Relaxed structures: Pnma LaGaO3(100) on R-3m NaInS2(10-14)

2 cells of LaGaO3(100) on 3 of NaInS2(10-14), with [010] along [20-2-1]; the film is strained by +3.6% and +1.7% in the plane and −1.7% along its normal. The learned potential PET-MAD placed the film on the substrate, for up to three pairs of terminations. DFT then relaxed up to 6 Å on each side of the interface, with the rest of the substrate held and the rest of the film rigid, and the same atoms of each slab alone.

The interface (28 Ga, 21 In, 28 La, 21 Na, 84 O and 42 S atoms), relaxed in r2SCAN+rVV10:
224
Lattice="0 7.9018 0 -11.4229 0 0 0 0 50.4" pbc="T T F"
S -9.515 6.941 6.652
S -5.707 6.941 6.652
S -1.899 6.941 6.652
Na -11.42 4.764 6.812
Na -7.612 4.764 6.812
Na -3.805 4.764 6.812
S -9.521 2.556 6.951
S -5.713 2.556 6.951
S -1.905 2.556 6.951
In -11.42 0.693 7.088
In -7.612 0.693 7.088
In -3.805 0.693 7.088
S -7.615 0.837 9.623
S -3.807 0.837 9.623
S 0 0.837 9.623
In -9.519 2.686 9.601
In -5.711 2.686 9.601
In -1.904 2.686 9.601
Na -9.519 6.601 9.561
Na -5.711 6.601 9.561
Na -1.904 6.601 9.561
S -7.615 4.488 9.692
S -3.808 4.488 9.692
S 0 4.488 9.692
S -9.519 2.686 12.26
S -5.711 2.686 12.26
S -1.904 2.686 12.26
Na -7.615 0.563 12.358
Na -3.808 0.563 12.358
Na 0 0.563 12.358
In -7.615 4.514 12.358
In -3.808 4.514 12.358
In 0 4.514 12.358
S -9.519 6.342 12.457
S -5.711 6.342 12.457
S -1.904 6.342 12.457
S -7.615 4.521 14.999
S -3.808 4.521 14.999
S 0 4.521 14.999
Na -9.519 2.398 15.098
Na -5.711 2.398 15.098
Na -1.904 2.398 15.098
In -9.519 6.348 15.098
In -5.711 6.348 15.098
In -1.904 6.348 15.098
S -7.615 0.275 15.197
S -3.808 0.275 15.197
S 0 0.275 15.197
S -9.519 6.355 17.739
S -5.711 6.355 17.739
S -1.904 6.355 17.739
In -7.615 0.281 17.838
In -3.808 0.281 17.838
In 0 0.281 17.838
Na -7.615 4.232 17.838
Na -3.808 4.232 17.838
Na 0 4.232 17.838
S -9.519 2.109 17.937
S -5.711 2.109 17.937
S -1.904 2.109 17.937
S -11.412 0.285 20.427
S -7.603 0.312 20.544
S -3.831 0.287 20.494
In -1.924 2.117 20.537
S -11.385 3.964 20.468
In -9.515 2.103 20.581
Na -9.486 6.083 20.585
Na -1.932 6.066 20.57
In -5.7 2.12 20.66
S -3.851 3.945 20.683
S -7.599 3.927 20.807
Na -5.709 6.067 20.771
In -0.031 4.067 22.957
S -1.811 2.16 23.081
Na -0.047 7.899 23.16
S -9.681 2.191 23.253
In -3.697 3.95 23.35
Na -3.637 0.059 23.358
S -5.666 2.149 23.428
S -9.621 5.8 23.405
S -1.838 5.762 23.358
Na -7.693 0.058 23.476
In -7.654 3.951 23.457
S -5.632 5.701 23.815
O -8.305 3.831 25.497
O -3.207 3.773 25.506
O -8.485 0.183 25.596
O -2.974 0.176 25.582
O -0.786 2.152 26.427
La -9.587 5.98 26.369
La -3.959 5.983 26.379
Ga -1.546 3.87 26.538
Ga -1.402 0.297 26.554
La -9.685 1.99 26.579
La -4.182 1.97 26.69
O -1.62 5.737 26.724
Ga -7.045 0.077 26.761
O -6.546 1.993 26.819
Ga -6.975 3.95 26.769
O -7.265 5.981 26.884
O -11.113 7.723 27.196
O -10.923 4.273 27.625
O -5.301 7.663 27.632
O -5.312 4.256 27.661
O -2.535 3.562 28.144
O -8.213 0.339 28.25
O -2.407 0.317 28.186
O -8.185 3.709 28.212
La -1.151 5.931 29.047
O -10.212 1.97 29.201
Ga -9.824 3.993 29.22
La -6.95 5.954 29.243
Ga -4.059 0.019 29.275
O -4.502 1.986 29.273
Ga -4.075 3.98 29.267
O -9.477 6.026 29.309
O -3.669 5.953 29.28
Ga -9.748 0.072 29.354
La -6.927 2.029 29.434
La -1.222 2.017 29.434
O -11.388 4.25 30.436
O -11.398 7.675 30.387
O -5.657 4.267 30.462
O -5.664 7.636 30.457
O -2.836 0.323 30.813
O -8.561 3.741 30.8
O -2.82 3.7 30.792
O -8.541 0.32 30.855
O -6.538 2.015 31.938
O -0.826 2.015 31.938
La -9.822 5.966 31.891
La -4.11 5.966 31.891
Ga -6.936 0.04 31.979
Ga -1.224 0.04 31.979
Ga -6.937 3.991 31.98
Ga -1.226 3.991 31.98
O -7.333 5.966 32.021
O -1.622 5.966 32.021
La -9.764 2.015 32.065
La -4.052 2.015 32.065
O -11.086 4.298 33.196
O -5.375 4.298 33.196
O -11.081 7.635 33.191
O -5.369 7.635 33.191
O -8.226 0.345 33.462
O -2.515 0.345 33.462
O -8.231 3.684 33.459
O -2.52 3.684 33.459
O -10.19 2.015 34.634
O -4.479 2.015 34.634
La -6.906 5.965 34.592
La -1.194 5.965 34.592
Ga -9.792 0.04 34.676
Ga -4.081 0.04 34.676
Ga -9.791 3.99 34.675
Ga -4.079 3.99 34.675
O -9.394 5.966 34.72
O -3.682 5.966 34.72
La -6.966 2.016 34.764
La -1.254 2.016 34.764
O -11.351 4.297 35.896
O -5.639 4.297 35.896
O -11.356 7.636 35.893
O -5.645 7.636 35.893
O -8.501 0.347 36.159
O -2.789 0.347 36.159
O -8.495 3.683 36.154
O -2.784 3.683 36.154
O -6.538 2.015 37.333
O -0.826 2.015 37.333
La -9.822 5.966 37.286
La -4.11 5.966 37.286
Ga -6.936 0.04 37.374
Ga -1.224 0.04 37.374
Ga -6.937 3.991 37.375
Ga -1.226 3.991 37.375
O -7.333 5.966 37.416
O -1.622 5.966 37.416
La -9.764 2.015 37.46
La -4.052 2.015 37.46
O -11.086 4.298 38.591
O -5.375 4.298 38.591
O -11.081 7.635 38.587
O -5.369 7.635 38.587
O -8.25 0.336 38.879
O -2.538 0.336 38.879
O -8.255 3.691 38.879
O -2.544 3.691 38.879
La -6.956 5.965 39.936
La -1.244 5.965 39.936
Ga -9.801 0.027 40.104
Ga -4.089 0.027 40.104
O -10.177 2.016 40.125
O -4.466 2.016 40.125
Ga -9.804 4.005 40.102
Ga -4.092 4.005 40.102
O -9.393 5.963 40.112
O -3.682 5.963 40.112
La -7.033 2.014 40.228
La -1.321 2.014 40.228
O -5.715 4.294 41.154
O -0.004 4.294 41.154
O -5.714 7.63 41.151
O -0.003 7.63 41.151
O -8.537 0.289 41.724
O -2.826 0.289 41.724
O -8.528 3.74 41.736
O -2.817 3.74 41.736
O -6.682 2.002 42.641
O -0.97 2.002 42.641
Ga -6.792 4.093 42.714
Ga -1.08 4.093 42.714
La -9.862 5.97 42.727
La -4.151 5.97 42.727
Ga -6.786 7.846 42.711
Ga -1.075 7.846 42.711
O -7.395 5.971 42.835
O -1.684 5.971 42.835
La -10.034 2.016 42.886
La -4.323 2.016 42.886
O -10.92 4.093 43.75
O -5.208 4.093 43.75
O -10.906 7.835 43.747
O -5.195 7.835 43.747

The strained slab of Pnma LaGaO3(100) alone (28 Ga, 28 La and 84 O atoms), relaxed in r2SCAN+rVV10:
140
Lattice="0 7.9018 0 -11.4229 0 0 0 0 32" pbc="T T F"
O -8.707 0.144 7.004
O -2.999 0.146 7.004
O -8.711 3.885 7.004
O -2.996 3.888 7.004
La -9.611 5.967 7.836
La -3.9 5.968 7.835
O -6.537 2.017 7.915
O -0.826 2.014 7.915
Ga -7.122 0.131 8.027
Ga -1.412 0.13 8.027
La -9.775 2.014 8.007
La -4.063 2.016 8.007
Ga -7.123 3.901 8.026
Ga -1.411 3.901 8.027
O -7.226 5.964 8.082
O -1.515 5.969 8.083
O -11.084 4.231 8.978
O -5.369 4.23 8.981
O -11.079 7.703 8.979
O -5.371 7.704 8.976
O -8.178 0.333 9.604
O -2.467 0.335 9.604
O -8.179 3.696 9.603
O -2.467 3.698 9.604
La -6.895 5.966 10.513
La -1.184 5.966 10.513
Ga -9.812 0.05 10.632
Ga -4.099 0.05 10.634
O -10.207 2.016 10.611
O -4.495 2.015 10.611
Ga -9.811 3.981 10.634
Ga -4.101 3.982 10.632
O -9.448 5.966 10.592
O -3.736 5.968 10.593
La -6.927 2.015 10.793
La -1.216 2.017 10.793
O -11.383 4.277 11.814
O -5.671 4.277 11.815
O -11.384 7.657 11.813
O -5.672 7.657 11.812
O -8.564 0.301 12.189
O -2.853 0.301 12.19
O -8.563 3.73 12.188
O -2.852 3.731 12.188
Ga -6.936 0.041 13.345
Ga -1.225 0.041 13.345
O -6.538 2.016 13.303
O -0.827 2.016 13.303
Ga -6.938 3.992 13.345
Ga -1.226 3.992 13.345
La -9.822 5.967 13.257
La -4.111 5.967 13.257
La -9.764 2.015 13.43
La -4.053 2.015 13.43
O -7.334 5.967 13.386
O -1.623 5.967 13.386
O -11.087 4.298 14.561
O -5.375 4.298 14.561
O -11.081 7.636 14.557
O -5.37 7.636 14.557
O -8.226 0.346 14.827
O -2.515 0.346 14.827
O -8.232 3.685 14.824
O -2.52 3.685 14.824
Ga -9.793 0.041 16.042
Ga -4.081 0.041 16.042
O -10.191 2.016 15.999
O -4.479 2.016 15.999
Ga -9.791 3.991 16.041
Ga -4.08 3.991 16.041
La -6.906 5.966 15.957
La -1.195 5.966 15.957
La -6.966 2.017 16.129
La -1.255 2.017 16.129
O -9.394 5.967 16.085
O -3.683 5.967 16.085
O -11.351 4.298 17.261
O -5.64 4.298 17.261
O -11.357 7.637 17.258
O -5.645 7.637 17.258
O -8.501 0.348 17.524
O -2.79 0.348 17.524
O -8.495 3.684 17.52
O -2.784 3.684 17.52
Ga -6.936 0.041 18.74
Ga -1.225 0.041 18.74
O -6.538 2.016 18.699
O -0.827 2.016 18.699
Ga -6.938 3.992 18.74
Ga -1.226 3.992 18.74
La -9.822 5.967 18.652
La -4.111 5.967 18.652
La -9.764 2.015 18.826
La -4.053 2.015 18.826
O -7.334 5.967 18.782
O -1.623 5.967 18.782
O -11.087 4.298 19.956
O -5.375 4.298 19.956
O -11.081 7.636 19.952
O -5.37 7.636 19.952
O -8.25 0.337 20.245
O -2.539 0.337 20.245
O -8.256 3.692 20.244
O -2.544 3.692 20.244
La -6.956 5.966 21.301
La -1.245 5.966 21.301
Ga -9.801 0.027 21.469
Ga -4.09 0.027 21.469
O -10.178 2.017 21.49
O -4.466 2.017 21.49
Ga -9.804 4.006 21.467
Ga -4.093 4.006 21.467
O -9.394 5.964 21.478
O -3.682 5.964 21.478
La -7.033 2.015 21.593
La -1.322 2.015 21.593
O -5.716 4.295 22.52
O -0.004 4.295 22.52
O -5.715 7.631 22.516
O -0.004 7.631 22.516
O -8.538 0.289 23.089
O -2.826 0.289 23.089
O -8.529 3.741 23.101
O -2.817 3.741 23.101
O -6.682 2.003 24.006
O -0.971 2.003 24.006
Ga -6.792 4.094 24.079
Ga -1.081 4.094 24.079
La -9.862 5.971 24.092
La -4.151 5.971 24.092
Ga -6.787 7.846 24.077
Ga -1.075 7.846 24.077
O -7.396 5.971 24.201
O -1.684 5.971 24.201
La -10.035 2.017 24.252
La -4.324 2.017 24.252
O -10.92 4.094 25.115
O -5.209 4.094 25.115
O -10.907 7.836 25.112
O -5.195 7.836 25.112

The interface (28 Ga, 21 In, 28 La, 21 Na, 84 O and 42 S atoms), relaxed in r2SCAN+rVV10:
224
Lattice="0 7.9018 0 -11.4229 0 0 0 0 50.4" pbc="T T F"
S -9.515 6.941 6.63
S -5.707 6.941 6.63
S -1.899 6.941 6.63
Na -11.42 4.764 6.79
Na -7.612 4.764 6.79
Na -3.805 4.764 6.79
S -9.521 2.556 6.929
S -5.713 2.556 6.929
S -1.905 2.556 6.929
In -11.42 0.693 7.066
In -7.612 0.693 7.066
In -3.805 0.693 7.066
Na -9.519 6.601 9.539
Na -5.711 6.601 9.539
Na -1.904 6.601 9.539
S -7.615 0.837 9.601
S -3.807 0.837 9.601
S 0 0.837 9.601
In -9.519 2.686 9.578
In -5.711 2.686 9.578
In -1.904 2.686 9.578
S -7.615 4.488 9.67
S -3.808 4.488 9.67
S 0 4.488 9.67
S -9.519 2.686 12.237
S -5.711 2.686 12.237
S -1.904 2.686 12.237
Na -7.615 0.563 12.336
Na -3.808 0.563 12.336
Na 0 0.563 12.336
In -7.615 4.514 12.336
In -3.808 4.514 12.336
In 0 4.514 12.336
S -9.519 6.342 12.435
S -5.711 6.342 12.435
S -1.904 6.342 12.435
S -7.615 4.521 14.977
S -3.808 4.521 14.977
S 0 4.521 14.977
Na -9.519 2.398 15.076
Na -5.711 2.398 15.076
Na -1.904 2.398 15.076
In -9.519 6.348 15.076
In -5.711 6.348 15.076
In -1.904 6.348 15.076
S -7.615 0.275 15.175
S -3.808 0.275 15.175
S 0 0.275 15.175
S -9.519 6.355 17.717
S -5.711 6.355 17.717
S -1.904 6.355 17.717
In -7.615 0.281 17.816
In -3.808 0.281 17.816
In 0 0.281 17.816
Na -7.615 4.232 17.816
Na -3.808 4.232 17.816
Na 0 4.232 17.816
S -9.519 2.109 17.915
S -5.711 2.109 17.915
S -1.904 2.109 17.915
S -3.82 0.303 20.448
S -11.39 0.291 20.475
S -7.628 0.299 20.478
In -5.723 2.103 20.545
S -3.818 3.952 20.519
In -1.883 2.082 20.554
In -9.522 2.16 20.601
S -0.014 3.949 20.614
Na -9.523 6.024 20.639
Na -5.724 6.089 20.57
Na -1.891 6.106 20.569
S -7.593 3.937 20.675
In -3.778 4.102 23.005
S -5.628 2.185 23.24
S -1.942 2.171 23.164
Na -7.749 7.857 23.22
Na -11.223 0.002 23.327
S -9.511 2.179 23.259
In -0.108 4.024 23.25
Na -3.841 0.035 23.373
In -7.568 3.977 23.357
S -5.691 5.808 23.402
S -1.949 5.859 23.368
S -9.564 5.614 23.62
O -0.608 3.951 25.442
O -6.957 3.881 25.451
O -10.222 0.046 25.595
O -4.375 7.893 25.586
La -5.455 2.123 26.431
O -3.118 2.38 26.432
Ga -2.279 4.019 26.396
La -11.142 2.048 26.526
La -5.718 6.043 26.478
La -11.227 6.068 26.481
Ga -8.346 4.035 26.649
Ga -2.876 7.755 26.601
Ga -8.632 0.073 26.669
O -2.373 5.879 26.67
O -8.171 6.083 26.666
O -8.741 2.04 26.756
O -1.209 0.324 27.367
O -6.759 0.289 27.467
O -10.015 4.262 27.627
O -4.514 4.361 27.691
O -1.404 3.71 28.035
O -7.265 3.893 28.15
O -9.685 7.714 28.23
O -3.876 7.745 28.219
La -2.751 2.03 29.15
Ga -5.571 0.057 29.218
O -10.948 2.007 29.2
O -5.247 2.024 29.165
La -8.441 2.066 29.244
Ga -11.334 4.013 29.206
Ga -5.64 4.051 29.204
O -0.272 5.995 29.172
Ga -11.279 0.019 29.286
La -2.751 5.876 29.255
La -8.403 5.954 29.303
O -5.993 6.053 29.299
O -1.48 0.327 30.346
O -7.216 0.343 30.375
O -9.863 4.245 30.532
O -6.981 3.676 30.617
O -1.304 3.682 30.571
O -4.146 4.246 30.551
O -10.095 7.684 30.82
O -4.37 7.709 30.798
La -11.315 2.008 31.838
La -5.604 2.008 31.838
Ga -8.43 0.033 31.926
Ga -2.719 0.033 31.926
Ga -8.429 3.983 31.926
Ga -2.718 3.983 31.926
O -8.031 5.959 31.885
O -2.32 5.959 31.885
O -8.827 2.008 31.968
O -3.115 2.008 31.968
La -11.257 5.958 32.012
La -5.545 5.958 32.012
O -6.868 0.34 33.143
O -1.157 0.34 33.143
O -6.862 3.677 33.138
O -1.151 3.677 33.138
O -9.719 4.289 33.409
O -4.008 4.289 33.409
O -9.725 7.628 33.406
O -4.013 7.628 33.406
La -8.399 2.007 34.538
La -2.688 2.007 34.538
Ga -11.284 0.032 34.622
Ga -5.573 0.032 34.622
Ga -11.285 3.984 34.623
Ga -5.574 3.984 34.623
O -5.972 5.959 34.58
O -0.261 5.959 34.58
O -10.887 2.008 34.666
O -5.176 2.008 34.666
La -8.459 5.96 34.71
La -2.748 5.96 34.71
O -7.133 0.339 35.842
O -1.421 0.339 35.842
O -7.138 3.678 35.84
O -1.427 3.678 35.84
O -9.994 4.291 36.106
O -4.283 4.291 36.106
O -9.988 7.626 36.101
O -4.277 7.626 36.101
La -11.315 2.008 37.233
La -5.604 2.008 37.233
Ga -8.43 0.033 37.322
Ga -2.719 0.033 37.322
Ga -8.429 3.983 37.321
Ga -2.718 3.983 37.321
O -8.031 5.959 37.28
O -2.32 5.959 37.28
O -8.827 2.008 37.363
O -3.115 2.008 37.363
La -11.257 5.958 37.407
La -5.545 5.958 37.407
O -6.868 0.34 38.538
O -1.157 0.34 38.538
O -6.862 3.677 38.533
O -1.151 3.677 38.533
O -9.785 4.292 38.7
O -4.073 4.292 38.7
O -9.725 7.567 38.865
O -4.014 7.567 38.865
Ga -11.34 0.028 39.965
Ga -5.628 0.028 39.965
La -8.376 2.12 40.002
La -2.664 2.12 40.002
Ga -11.233 3.939 40.016
Ga -5.522 3.939 40.016
O -10.806 1.885 40.073
O -5.095 1.885 40.073
O -5.93 5.984 40.09
O -0.219 5.984 40.09
La -8.465 5.946 40.162
La -2.754 5.946 40.162
O -7.219 0.253 41.131
O -1.507 0.253 41.131
O -9.724 4.189 41.192
O -4.012 4.189 41.192
O -6.824 3.6 41.339
O -1.113 3.6 41.339
O -9.927 7.635 41.995
O -4.216 7.635 41.995
La -11.328 1.932 42.678
La -5.617 1.932 42.678
Ga -8.272 0.19 42.753
Ga -2.56 0.19 42.753
O -8.695 2.089 42.767
O -2.983 2.089 42.767
La -5.802 5.871 42.788
La -0.09 5.871 42.788
Ga -8.938 3.954 42.888
Ga -3.227 3.954 42.888
O -8.094 5.588 42.86
O -2.382 5.588 42.86
O -6.741 0.091 43.75
O -1.03 0.091 43.75
O -10.589 3.963 43.776
O -4.878 3.963 43.776

The strained slab of Pnma LaGaO3(100) alone (28 Ga, 28 La and 84 O atoms), relaxed in r2SCAN+rVV10:
140
Lattice="0 7.9018 0 -11.4229 0 0 0 0 32" pbc="T T F"
O -6.346 3.989 6.876
O -0.637 3.989 6.876
O -10.125 7.886 6.915
O -4.414 7.887 6.915
La -11.088 2.106 7.849
La -5.377 2.106 7.85
O -8.739 2.3 7.825
O -3.026 2.297 7.828
Ga -7.986 4.009 7.786
Ga -2.277 4.008 7.788
O -8.188 5.896 7.88
O -2.479 5.896 7.88
La -11.262 6.041 7.916
La -5.548 6.041 7.916
Ga -8.591 7.827 7.914
Ga -2.88 7.83 7.914
O -6.893 0.287 8.671
O -1.181 0.286 8.671
O -10.082 4.329 9.188
O -4.37 4.328 9.187
O -7.204 3.825 9.479
O -1.493 3.826 9.48
O -9.62 7.736 9.544
O -3.909 7.736 9.544
O -10.958 1.984 10.521
La -8.439 2.05 10.521
O -5.246 1.984 10.523
La -2.728 2.05 10.522
Ga -11.257 0.042 10.649
Ga -5.546 0.042 10.649
Ga -11.34 4.035 10.587
Ga -5.628 4.034 10.586
La -8.461 5.868 10.612
La -2.749 5.869 10.613
O -6.015 6.067 10.571
O -0.304 6.068 10.572
O -7.189 0.371 11.729
O -1.478 0.372 11.729
O -7.006 3.678 11.955
O -1.294 3.677 11.955
O -9.896 4.25 11.968
O -4.185 4.25 11.967
O -10.068 7.682 12.167
O -4.357 7.681 12.167
La -11.313 2.009 13.208
La -5.602 2.009 13.208
Ga -8.429 0.034 13.297
Ga -2.717 0.034 13.297
O -8.825 2.009 13.338
O -3.114 2.009 13.338
Ga -8.427 3.985 13.296
Ga -2.716 3.985 13.296
O -8.029 5.96 13.255
O -2.318 5.96 13.255
La -11.255 5.959 13.382
La -5.544 5.959 13.382
O -6.867 0.341 14.513
O -1.155 0.341 14.513
O -6.861 3.678 14.508
O -1.149 3.678 14.508
O -9.718 4.29 14.779
O -4.006 4.29 14.779
O -9.723 7.629 14.776
O -4.011 7.629 14.776
La -8.397 2.008 15.909
La -2.686 2.008 15.909
Ga -11.282 0.033 15.992
Ga -5.571 0.033 15.992
O -10.885 2.009 16.036
O -5.174 2.009 16.036
Ga -11.284 3.985 15.993
Ga -5.572 3.985 15.993
O -5.97 5.96 15.95
O -0.259 5.96 15.95
La -8.457 5.961 16.081
La -2.746 5.961 16.081
O -7.131 0.34 17.213
O -1.42 0.34 17.213
O -7.136 3.679 17.21
O -1.425 3.679 17.21
O -9.992 4.292 17.476
O -4.281 4.292 17.476
O -9.987 7.628 17.471
O -4.275 7.628 17.471
La -11.313 2.009 18.603
La -5.602 2.009 18.603
Ga -8.429 0.034 18.692
Ga -2.717 0.034 18.692
O -8.825 2.009 18.733
O -3.114 2.009 18.733
Ga -8.427 3.985 18.691
Ga -2.716 3.985 18.691
O -8.029 5.96 18.65
O -2.318 5.96 18.65
La -11.255 5.959 18.777
La -5.544 5.959 18.777
O -6.867 0.341 19.908
O -1.155 0.341 19.908
O -6.861 3.678 19.904
O -1.149 3.678 19.904
O -9.783 4.293 20.071
O -4.072 4.293 20.071
O -9.724 7.569 20.235
O -4.012 7.569 20.235
Ga -11.338 0.029 21.335
Ga -5.627 0.029 21.335
O -10.804 1.886 21.443
O -5.093 1.886 21.443
La -8.374 2.121 21.372
La -2.662 2.121 21.372
Ga -11.232 3.94 21.386
Ga -5.52 3.94 21.386
La -8.464 5.947 21.532
La -2.752 5.947 21.532
O -5.929 5.985 21.46
O -0.217 5.985 21.46
O -7.217 0.254 22.502
O -1.506 0.254 22.502
O -9.722 4.19 22.562
O -4.011 4.19 22.562
O -6.822 3.601 22.709
O -1.111 3.601 22.709
O -9.925 7.636 23.365
O -4.214 7.636 23.365
La -11.326 1.933 24.048
La -5.615 1.933 24.048
Ga -8.27 0.191 24.123
Ga -2.558 0.191 24.123
O -8.693 2.09 24.138
O -2.982 2.09 24.138
O -8.092 5.589 24.23
O -2.38 5.589 24.23
La -5.8 5.872 24.158
La -0.088 5.872 24.158
Ga -8.937 3.955 24.258
Ga -3.225 3.955 24.258
O -6.74 0.092 25.12
O -1.028 0.092 25.12
O -10.588 3.964 25.146
O -4.876 3.964 25.146
